Relaxed crystal structures

Cs2NaAlSb2 (Ibam), relaxed in r2SCAN+rVV10:
{"group": "Ibam", "cell": {"a": 7.302, "b": 16.911, "c": 7.082}, "sites": [["Cs", "8j", 0.2282, 0.173, 0], ["Na", "4a", 0, 0, 0.25], ["Al", "4b", 0.5, 0, 0.25], ["Sb", "8j", 0.2047, 0.4121, 0]]}

KNaMg2As2 (P4mm), relaxed in r2SCAN+rVV10:
{"group": "P4mm", "cell": {"a": 4.465, "c": 7.429}, "sites": [["Mg", "2c", 0.5, 0, 0], ["As", "1a", 0, 0, 0.2026], ["As", "1b", 0.5, 0.5, 0.7985], ["Na", "1a", 0, 0, 0.6462], ["K", "1b", 0.5, 0.5, 0.3663]]}

Rb2KNaO2 (Ibam), relaxed in r2SCAN+rVV10:
{"group": "Ibam", "cell": {"a": 6.213, "b": 12.89, "c": 5.912}, "sites": [["Rb", "8j", 0.2938, 0.185, 0], ["K", "4a", 0, 0, 0.25], ["Na", "4b", 0.5, 0, 0.25], ["O", "8j", 0.2162, 0.3962, 0]]}

NaLiMg2As2 (P-4m2), relaxed in r2SCAN+rVV10:
{"group": "P-4m2", "cell": {"a": 4.468, "c": 6.318}, "sites": [["Mg", "1a", 0, 0, 0], ["Li", "1b", 0.5, 0.5, 0], ["Mg", "1c", 0.5, 0.5, 0.5], ["Na", "1d", 0, 0, 0.5], ["As", "2g", 0, 0.5, 0.2382]]}

NaLiMg2As2 (P4/nmm), relaxed in r2SCAN+rVV10:
{"group": "P4/nmm", "origin": 2, "cell": {"a": 4.377, "c": 13.266}, "sites": [["Li", "2a", 0.75, 0.25, 0], ["Mg", "4f", 0.75, 0.25, 0.233], ["As", "2c", 0.25, 0.25, 0.118], ["As", "2c", 0.25, 0.25, 0.6513], ["Na", "2c", 0.25, 0.25, 0.4295]]}

NaLiMg2As2 (P63mc), relaxed in r2SCAN+rVV10:
{"group": "P6_3mc", "cell": {"a": 4.447, "c": 14.294}, "sites": [["As", "2a", 0, 0, 0], ["As", "2b", "1/3", "2/3", 0.2511], ["Mg", "2b", "1/3", "2/3", 0.056], ["Mg", "2a", 0, 0, 0.3096], ["Li", "2b", "1/3", "2/3", 0.4304], ["Na", "2b", "1/3", "2/3", 0.669]]}

NaLi2AlAs2 (I-42d), relaxed in r2SCAN:
{"group": "I-42d", "cell": {"a": 6.29, "c": 11.996}, "sites": [["Al", "4a", 0, 0, 0], ["Na", "4b", 0, 0, 0.5], ["Li", "8c", 0, 0, 0.2542], ["As", "8d", 0.2041, 0.25, 0.125]]}

NaLi2AlAs2 (I-42d), relaxed in r2SCAN+rVV10:
{"group": "I-42d", "cell": {"a": 6.266, "c": 11.961}, "sites": [["Al", "4a", 0, 0, 0], ["Na", "4b", 0, 0, 0.5], ["Li", "8c", 0, 0, 0.2549], ["As", "8d", 0.2051, 0.25, 0.125]]}

NaLi2InP2 (I-42d), relaxed in r2SCAN:
{"group": "I-42d", "cell": {"a": 6.3, "c": 12.22}, "sites": [["In", "4a", 0, 0, 0], ["Na", "4b", 0, 0, 0.5], ["Li", "8c", 0, 0, 0.2492], ["P", "8d", 0.2217, 0.25, 0.125]]}

NaLi2InP2 (I-42d), relaxed in r2SCAN+rVV10:
{"group": "I-42d", "cell": {"a": 6.275, "c": 12.178}, "sites": [["In", "4a", 0, 0, 0], ["Na", "4b", 0, 0, 0.5], ["Li", "8c", 0, 0, 0.25], ["P", "8d", 0.2227, 0.25, 0.125]]}
